Relaxed structures from a DFT study of gaseous IrO2Cl; name: chlorodioxoiridium

They can include metastable forms and fragments. An ion may have rearranged or come apart. Learned potentials proposed many of the starting structures.

The neutral form of IrO2Cl (1 Cl, 1 Ir and 2 O atoms, singlet), relaxed in ωB97X-D3(BJ):
4
pbc="F F F"
Ir 0.121 0.105 -0.204
O 0.84 -1.074 -1.134
O -0.046 1.761 -0.199
Cl -0.914 -0.791 1.536

The cation of IrO2Cl (1 Cl, 1 Ir and 2 O atoms, charge +1, doublet), relaxed in ωB97X-D3(BJ):
4
pbc="F F F"
Ir 0.079 0.072 -0.136
O 0.847 -0.972 -1.157
O -0.042 1.714 -0.25
Cl -0.884 -0.814 1.543

The anion of IrO2Cl (1 Cl, 1 Ir and 2 O atoms, charge -1, doublet), relaxed in ωB97X-D3(BJ):
4
pbc="F F F"
Ir 0.083 0.075 -0.14
O 0.889 -0.999 -1.225
O -0.002 1.793 -0.272
Cl -0.97 -0.868 1.637
